Relaxed structures: Fd-3m CoCr2O4(111) on P63/mmc WSe2(0001)

2 cells of CoCr2O4(111) on 6 of WSe2(0001), with [10-1] along [1-100]; the film is strained by −2.7% and −2.7% in the plane and +1.9% along its normal. The learned potential PET-MAD placed the film on the substrate, for up to three pairs of terminations. DFT then relaxed up to 6 Å on each side of the interface, with the rest of the substrate held and the rest of the film rigid, and the same atoms of each slab alone.

The interface (16 Co, 32 Cr, 64 O, 48 Se and 24 W atoms), relaxed in r2SCAN+rVV10:
184
Lattice="0 5.7146 0 -9.8979 0 0 0 0 60.48" pbc="T T F"
Se -8.242 0.946 6.824
Se -4.942 0.946 6.824
Se -1.643 0.946 6.824
Se -9.892 3.803 6.824
Se -6.592 3.803 6.824
Se -3.293 3.803 6.824
W -9.894 1.898 8.488
W -6.595 1.898 8.488
W -3.296 1.898 8.488
W -8.245 4.755 8.488
W -4.945 4.755 8.488
W -1.646 4.755 8.488
Se -8.245 0.945 10.148
Se -4.945 0.945 10.148
Se -1.646 0.945 10.148
Se -9.894 3.803 10.148
Se -6.595 3.803 10.148
Se -3.296 3.803 10.148
Se -6.599 1.905 13.464
Se -3.299 1.905 13.464
Se 0 1.905 13.464
Se -8.248 4.762 13.464
Se -4.949 4.762 13.464
Se -1.65 4.762 13.464
W -8.248 0.952 15.13
W -4.949 0.952 15.13
W -1.65 0.952 15.13
W -6.599 3.81 15.13
W -3.299 3.81 15.13
W 0 3.81 15.13
Se -6.599 1.905 16.797
Se -3.299 1.905 16.797
Se 0 1.905 16.797
Se -8.248 4.762 16.797
Se -4.949 4.762 16.797
Se -1.65 4.762 16.797
Se -8.248 0.952 20.006
Se -4.949 0.952 20.006
Se -1.65 0.952 20.006
Se -6.599 3.81 20.006
Se -3.299 3.81 20.006
Se 0 3.81 20.006
W -6.599 1.905 21.672
W -3.299 1.905 21.672
W 0 1.905 21.672
W -8.248 4.762 21.672
W -4.949 4.762 21.672
W -1.65 4.762 21.672
Se -8.248 0.952 23.338
Se -4.949 0.952 23.338
Se -1.65 0.952 23.338
Se -6.599 3.81 23.338
Se -3.299 3.81 23.338
Se 0 3.81 23.338
Se -6.629 0.091 26.731
Se -3.329 0.09 26.721
Se -4.98 2.929 26.731
Se -1.664 2.948 26.733
Se -0.006 0.097 26.752
Se -8.27 2.938 26.751
W -6.621 1.984 28.416
W -3.32 1.995 28.395
W -0.025 2.004 28.422
W -8.249 4.84 28.411
W -4.985 4.84 28.381
W -1.677 4.862 28.387
Se -3.353 0.076 30.033
Se -9.897 0.071 30.061
Se -6.606 0.078 30.08
Se -8.268 2.941 30.097
Se -4.962 2.944 30.072
Se -1.684 2.984 30.053
O -1.765 1.142 31.951
Cr -0.569 0.247 32.903
Co -3.136 1.375 33.126
Co -8.608 3.001 33.675
O -9.54 1.413 34.13
O -9.577 4.55 34.107
O -6.874 3.015 34.246
O -6.978 0.094 34.309
O -1.921 0.15 34.27
O -4.511 1.688 34.293
O -2.095 2.923 34.371
Cr -6.154 1.548 35.249
Cr -8.624 0.11 35.314
Cr -6.252 4.402 35.347
Cr -1.238 4.396 35.34
Cr -1.196 1.551 35.414
Cr -3.687 2.892 35.469
O -0.365 0.099 36.414
O -5.363 2.999 36.414
O -5.47 0.124 36.496
O -7.738 1.426 36.49
O -0.5 3.001 36.539
O -7.729 4.543 36.54
O -2.761 1.674 36.611
O -2.783 4.298 36.552
Co -3.708 0.113 37.248
Co -8.604 2.969 37.245
Cr -6.957 0.161 37.789
Cr -2 3.018 37.829
Co -0.356 0.151 38.358
Co -5.316 3.009 38.355
O -8.464 0.177 39.081
O -6.214 1.463 39.078
O -1.243 1.71 39.085
O -3.515 3.035 39.081
O -1.265 4.32 39.078
O -6.192 4.568 39.085
O -3.658 0.172 39.193
O -8.607 3.03 39.193
Cr -5.308 0.163 40.254
Cr -7.781 1.594 40.252
Cr -2.834 1.594 40.252
Cr -0.359 3.02 40.254
Cr -7.783 4.451 40.252
Cr -2.832 4.451 40.252
O -6.958 0.157 41.312
O -2.009 3.014 41.312
O -2.151 0.152 41.424
O -4.423 1.476 41.42
O -9.347 1.724 41.428
O -7.1 3.009 41.424
O -9.372 4.334 41.42
O -4.398 4.581 41.428
Co -0.359 0.173 42.133
Co -5.308 3.031 42.133
Cr -3.658 0.165 42.696
Cr -8.607 3.022 42.696
Co -6.957 0.157 43.258
Co -2.008 3.014 43.258
O -5.165 0.177 43.967
O -2.915 1.463 43.964
O -7.842 1.71 43.971
O -0.216 3.035 43.967
O -7.864 4.32 43.964
O -2.893 4.568 43.971
O -0.358 0.172 44.079
O -5.307 3.03 44.079
Cr -2.008 0.163 45.14
Cr -9.433 1.594 45.138
Cr -4.482 1.594 45.138
Cr -6.957 3.02 45.14
Cr -9.431 4.451 45.138
Cr -4.484 4.451 45.138
O -3.659 0.157 46.198
O -8.608 3.014 46.198
O -8.75 0.152 46.309
O -1.124 1.476 46.306
O -6.048 1.724 46.314
O -3.801 3.009 46.309
O -6.072 4.334 46.306
O -1.099 4.581 46.314
Co -2.014 3.029 47.045
Co -6.955 0.178 47.058
Cr -0.361 0.168 47.55
Cr -5.295 3.057 47.622
Co -3.644 0.114 48.123
Co -8.525 2.945 48.14
O -9.507 4.499 48.71
O -9.435 1.401 48.821
O -4.453 1.71 48.829
O -1.858 0.162 48.871
O -6.787 2.981 48.947
O -4.549 4.331 48.903
O -2.029 2.974 49.008
O -6.942 0.175 49.056
Cr -1.138 4.42 49.942
Cr -8.613 5.679 49.914
Cr -5.942 1.522 50.001
Cr -1.069 1.558 50.036
Cr -3.649 3.053 50.085
Cr -6.164 4.378 50.31
O -0.273 0.103 51.009
O -0.337 3.012 51.003
O -5.266 2.927 51.097
O -5.441 0.174 51.198
O -7.8 4.625 51.231
O -2.697 4.325 51.266
O -2.62 1.759 51.408
Co -3.654 0.205 51.585
Cr -1.684 3.094 52.365
Co -9.181 4.229 52.403
O -0.633 3.768 53.615

The strained slab of Fd-3m CoCr2O4(111) alone (16 Co, 32 Cr and 64 O atoms), relaxed in r2SCAN+rVV10:
112
Lattice="0 5.7146 0 -9.8979 0 0 0 0 35.84" pbc="T T F"
O -1.787 1.055 7.056
Cr -0.645 0.304 8.143
Co -3.132 1.354 8.289
Co -8.616 3.057 9.118
O -9.612 4.611 9.321
O -9.581 1.462 9.361
O -6.977 0.139 9.54
O -1.968 0.19 9.513
O -4.492 1.729 9.488
O -6.841 3.067 9.453
O -2.092 2.965 9.592
Cr -8.628 0.161 10.532
Cr -6.137 1.589 10.466
Cr -1.213 1.588 10.645
Cr -6.239 4.448 10.582
Cr -1.252 4.434 10.571
Cr -3.682 2.924 10.673
O -0.369 0.138 11.639
O -5.352 3.039 11.634
O -5.47 0.171 11.723
O -7.732 1.468 11.711
O -2.774 1.717 11.84
O -0.503 3.039 11.761
O -2.791 4.333 11.78
O -7.732 4.584 11.758
Co -3.71 0.15 12.476
Co -8.607 3.009 12.467
Cr -6.961 0.203 13.013
Cr -2.007 3.057 13.055
Co -0.358 0.19 13.583
Co -5.318 3.048 13.577
O -8.467 0.216 14.306
O -6.217 1.501 14.302
O -1.246 1.749 14.31
O -3.518 3.073 14.306
O -1.268 4.359 14.302
O -6.195 4.606 14.31
O -3.66 0.211 14.417
O -8.61 3.068 14.417
Cr -5.311 0.201 15.478
Cr -7.784 1.633 15.476
Cr -2.837 1.633 15.476
Cr -0.362 3.058 15.478
Cr -7.786 4.49 15.476
Cr -2.835 4.49 15.476
O -6.961 0.196 16.537
O -2.012 3.053 16.537
O -2.154 0.191 16.648
O -4.426 1.515 16.644
O -7.103 3.048 16.648
O -9.375 4.372 16.644
O -9.35 1.762 16.652
O -4.401 4.62 16.652
Co -0.362 0.212 17.357
Co -5.311 3.069 17.357
Cr -3.661 0.204 17.92
Cr -8.61 3.061 17.92
Co -6.96 0.195 18.482
Co -2.011 3.052 18.482
O -5.168 0.216 19.192
O -2.918 1.501 19.188
O -7.845 1.749 19.196
O -0.219 3.073 19.192
O -7.867 4.359 19.188
O -2.896 4.606 19.196
O -0.361 0.211 19.303
O -5.31 3.068 19.303
Cr -2.011 0.201 20.364
Cr -9.436 1.633 20.362
Cr -4.485 1.633 20.362
Cr -6.96 3.058 20.364
Cr -9.434 4.49 20.362
Cr -4.487 4.49 20.362
O -3.662 0.196 21.423
O -8.611 3.053 21.423
O -8.753 0.191 21.534
O -1.127 1.515 21.53
O -6.051 1.762 21.538
O -3.804 3.048 21.534
O -6.075 4.372 21.53
O -1.102 4.62 21.538
Co -6.958 0.217 22.282
Co -2.017 3.067 22.269
Cr -0.364 0.206 22.774
Cr -5.298 3.096 22.846
Co -3.647 0.152 23.347
Co -8.528 2.984 23.364
O -9.51 4.538 23.934
O -9.438 1.439 24.045
O -1.861 0.2 24.095
O -4.456 1.748 24.054
O -4.552 4.37 24.128
O -6.79 3.02 24.171
O -2.031 3.013 24.232
O -6.945 0.213 24.28
Cr -8.616 0.003 25.138
Cr -5.945 1.561 25.225
Cr -1.141 4.459 25.167
Cr -1.072 1.596 25.26
Cr -3.652 3.091 25.309
Cr -6.167 4.417 25.534
O -0.276 0.141 26.233
O -0.34 3.05 26.228
O -5.269 2.966 26.322
O -5.444 0.212 26.422
O -2.7 4.364 26.49
O -7.803 4.664 26.455
O -2.623 1.797 26.633
Co -3.657 0.244 26.809
Cr -1.687 3.132 27.589
Co -9.184 4.268 27.627
O -0.636 3.806 28.84

The interface (16 Co, 32 Cr, 64 O, 48 Se and 24 W atoms), relaxed in r2SCAN+rVV10:
184
Lattice="0 5.7146 0 -9.8979 0 0 0 0 60.48" pbc="T T F"
Se -8.242 0.946 6.835
Se -4.942 0.946 6.835
Se -1.643 0.946 6.835
Se -9.892 3.803 6.835
Se -6.592 3.803 6.835
Se -3.293 3.803 6.835
W -9.894 1.898 8.499
W -6.595 1.898 8.499
W -3.296 1.898 8.499
W -8.245 4.755 8.499
W -4.945 4.755 8.499
W -1.646 4.755 8.499
Se -8.245 0.945 10.159
Se -4.945 0.945 10.159
Se -1.646 0.945 10.159
Se -9.894 3.803 10.159
Se -6.595 3.803 10.159
Se -3.296 3.803 10.159
Se -6.599 1.905 13.475
Se -3.299 1.905 13.475
Se 0 1.905 13.475
Se -8.248 4.762 13.475
Se -4.949 4.762 13.475
Se -1.65 4.762 13.475
W -8.248 0.952 15.142
W -4.949 0.952 15.142
W -1.65 0.952 15.142
W -6.599 3.81 15.142
W -3.299 3.81 15.142
W 0 3.81 15.142
Se -6.599 1.905 16.808
Se -3.299 1.905 16.808
Se 0 1.905 16.808
Se -8.248 4.762 16.808
Se -4.949 4.762 16.808
Se -1.65 4.762 16.808
Se -8.248 0.952 20.017
Se -4.949 0.952 20.017
Se -1.65 0.952 20.017
Se -6.599 3.81 20.017
Se -3.299 3.81 20.017
Se 0 3.81 20.017
W -6.599 1.905 21.683
W -3.299 1.905 21.683
W 0 1.905 21.683
W -8.248 4.762 21.683
W -4.949 4.762 21.683
W -1.65 4.762 21.683
Se -8.248 0.952 23.35
Se -4.949 0.952 23.35
Se -1.65 0.952 23.35
Se -6.599 3.81 23.35
Se -3.299 3.81 23.35
Se 0 3.81 23.35
Se -6.658 0.099 26.728
Se -0.061 0.101 26.74
Se -8.309 2.938 26.738
Se -4.993 2.957 26.74
Se -3.334 0.107 26.761
Se -1.701 2.948 26.761
W -6.649 2.005 28.403
W -3.354 2.014 28.431
W -0.052 1.993 28.425
W -8.316 4.848 28.388
W -5.006 4.871 28.394
W -1.681 4.85 28.421
Se -6.684 0.084 30.038
Se -3.33 0.081 30.069
Se -0.036 0.088 30.089
Se -8.291 2.953 30.08
Se -5.014 2.994 30.06
Se -1.7 2.95 30.105
O -5.118 1.139 31.946
Cr -3.928 0.24 32.9
Co -6.497 1.37 33.115
Co -2.075 3 33.669
O -3.006 1.414 34.127
O -3.046 4.551 34.094
O -0.34 3.013 34.233
O -0.447 0.092 34.299
O -5.287 0.15 34.264
O -7.874 1.684 34.281
O -5.46 2.925 34.361
Cr -9.518 1.545 35.237
Cr -2.092 0.111 35.306
Cr -9.619 4.4 35.338
Cr -4.606 4.396 35.333
Cr -4.561 1.552 35.404
Cr -7.052 2.89 35.456
O -3.73 0.098 36.404
O -8.729 2.997 36.403
O -8.838 0.123 36.487
O -1.205 1.426 36.48
O -3.866 3.001 36.529
O -6.15 4.297 36.543
O -1.198 4.541 36.53
O -6.127 1.674 36.601
Co -7.075 0.113 37.239
Co -2.073 2.968 37.237
Cr -0.426 0.161 37.78
Cr -5.368 3.018 37.82
Co -3.724 0.152 38.349
Co -8.684 3.01 38.345
O -1.934 0.179 39.073
O -9.582 1.464 39.069
O -4.612 1.711 39.077
O -6.883 3.036 39.073
O -4.633 4.321 39.069
O -9.56 4.569 39.077
O -7.026 0.174 39.184
O -2.077 3.031 39.184
Cr -8.676 0.164 40.245
Cr -6.202 1.595 40.243
Cr -1.251 1.595 40.244
Cr -3.727 3.021 40.245
Cr -6.2 4.453 40.244
Cr -1.253 4.453 40.243
O -0.428 0.158 41.304
O -5.377 3.016 41.304
O -5.52 0.153 41.415
O -7.791 1.478 41.411
O -2.817 1.725 41.419
O -0.571 3.01 41.415
O -2.842 4.335 41.411
O -7.766 4.582 41.419
Co -3.727 0.174 42.124
Co -8.676 3.032 42.124
Cr -7.026 0.166 42.687
Cr -2.077 3.024 42.687
Co -0.427 0.158 43.249
Co -5.376 3.015 43.249
O -8.533 0.179 43.959
O -6.283 1.464 43.955
O -1.312 1.711 43.963
O -3.584 3.036 43.959
O -1.334 4.321 43.955
O -6.261 4.569 43.963
O -3.726 0.174 44.07
O -8.675 3.031 44.07
Cr -5.377 0.164 45.131
Cr -7.85 1.595 45.129
Cr -2.903 1.595 45.129
Cr -0.428 3.021 45.131
Cr -7.852 4.453 45.129
Cr -2.901 4.453 45.129
O -7.027 0.158 46.19
O -2.078 3.016 46.19
O -2.22 0.153 46.301
O -4.492 1.478 46.297
O -9.416 1.725 46.305
O -7.169 3.01 46.301
O -9.441 4.335 46.297
O -4.467 4.582 46.305
Co -0.425 0.179 47.049
Co -5.382 3.03 47.037
Cr -3.73 0.169 47.542
Cr -8.663 3.058 47.613
Co -7.012 0.115 48.114
Co -1.995 2.946 48.13
O -2.977 4.5 48.701
O -2.905 1.402 48.812
O -7.821 1.712 48.821
O -5.227 0.163 48.862
O -0.258 2.984 48.938
O -7.917 4.333 48.894
O -0.411 0.176 49.047
O -5.396 2.976 49
Cr -4.505 4.421 49.934
Cr -2.083 5.681 49.904
Cr -9.31 1.524 49.992
Cr -4.437 1.558 50.028
Cr -7.016 3.055 50.075
Cr -9.532 4.38 50.301
O -3.64 0.104 51.001
O -3.704 3.013 50.996
O -8.633 2.929 51.088
O -8.809 0.176 51.189
O -1.27 4.628 51.222
O -6.064 4.326 51.257
O -5.988 1.76 51.4
Co -7.021 0.207 51.576
Cr -5.052 3.094 52.357
Co -2.65 4.229 52.394
O -4.001 3.768 53.607

The strained slab of Fd-3m CoCr2O4(111) alone (16 Co, 32 Cr and 64 O atoms), relaxed in r2SCAN+rVV10:
112
Lattice="0 5.7146 0 -9.8979 0 0 0 0 35.84" pbc="T T F"
O -5.163 1.057 7.056
Cr -4.021 0.306 8.143
Co -6.508 1.355 8.289
Co -2.094 3.059 9.118
O -3.089 4.613 9.321
O -3.059 1.464 9.361
O -0.455 0.141 9.54
O -5.343 0.191 9.513
O -7.868 1.731 9.488
O -0.319 3.069 9.453
O -5.468 2.967 9.592
Cr -2.106 0.163 10.532
Cr -9.513 1.59 10.466
Cr -4.589 1.59 10.645
Cr -4.628 4.436 10.572
Cr -9.615 4.45 10.582
Cr -7.057 2.926 10.673
O -3.745 0.139 11.639
O -8.728 3.041 11.634
O -8.846 0.173 11.723
O -1.21 1.47 11.711
O -6.15 1.719 11.84
O -3.879 3.041 11.761
O -6.167 4.335 11.78
O -1.21 4.586 11.758
Co -7.086 0.152 12.476
Co -2.084 3.011 12.467
Cr -0.439 0.204 13.013
Cr -5.383 3.059 13.055
Co -3.734 0.191 13.583
Co -8.693 3.049 13.577
O -1.945 0.218 14.306
O -9.593 1.503 14.302
O -4.622 1.75 14.31
O -6.894 3.075 14.306
O -4.644 4.36 14.302
O -9.571 4.608 14.31
O -7.036 0.213 14.417
O -2.087 3.07 14.417
Cr -8.687 0.203 15.478
Cr -6.213 1.634 15.476
Cr -1.262 1.634 15.477
Cr -3.737 3.06 15.478
Cr -6.211 4.492 15.477
Cr -1.264 4.492 15.476
O -0.439 0.198 16.537
O -5.388 3.055 16.537
O -5.53 0.192 16.648
O -7.802 1.517 16.644
O -0.581 3.05 16.648
O -2.853 4.374 16.644
O -2.828 1.764 16.652
O -7.777 4.622 16.652
Co -3.737 0.214 17.357
Co -8.686 3.071 17.357
Cr -7.036 0.206 17.92
Cr -2.087 3.063 17.92
Co -0.438 0.197 18.482
Co -5.387 3.054 18.482
O -8.544 0.218 19.192
O -6.293 1.503 19.188
O -1.323 1.75 19.196
O -3.595 3.075 19.192
O -1.345 4.36 19.188
O -6.272 4.608 19.196
O -3.737 0.213 19.303
O -8.686 3.07 19.303
Cr -5.387 0.203 20.364
Cr -7.861 1.634 20.362
Cr -2.913 1.634 20.362
Cr -0.438 3.06 20.364
Cr -7.862 4.492 20.362
Cr -2.912 4.492 20.362
O -7.037 0.198 21.423
O -2.088 3.055 21.423
O -2.231 0.192 21.534
O -4.502 1.517 21.53
O -9.427 1.764 21.538
O -7.18 3.05 21.534
O -9.451 4.374 21.53
O -4.478 4.622 21.538
Co -0.436 0.218 22.282
Co -5.393 3.069 22.27
Cr -3.74 0.208 22.774
Cr -8.673 3.097 22.846
Co -7.022 0.154 23.347
Co -2.006 2.985 23.363
O -2.987 4.539 23.934
O -2.916 1.441 24.045
O -5.237 0.202 24.096
O -7.831 1.751 24.054
O -7.928 4.372 24.127
O -5.406 3.015 24.233
O -0.268 3.023 24.171
O -0.422 0.215 24.28
Cr -2.094 0.005 25.137
Cr -9.32 1.563 25.225
Cr -4.516 4.46 25.167
Cr -4.448 1.597 25.261
Cr -7.027 3.094 25.308
Cr -9.542 4.419 25.534
O -3.651 0.143 26.234
O -3.714 3.052 26.229
O -8.643 2.968 26.321
O -8.819 0.215 26.422
O -6.075 4.365 26.49
O -1.281 4.667 26.455
O -5.998 1.799 26.633
Co -7.032 0.246 26.809
Cr -5.063 3.133 27.59
Co -2.661 4.268 27.627
O -4.011 3.807 28.84
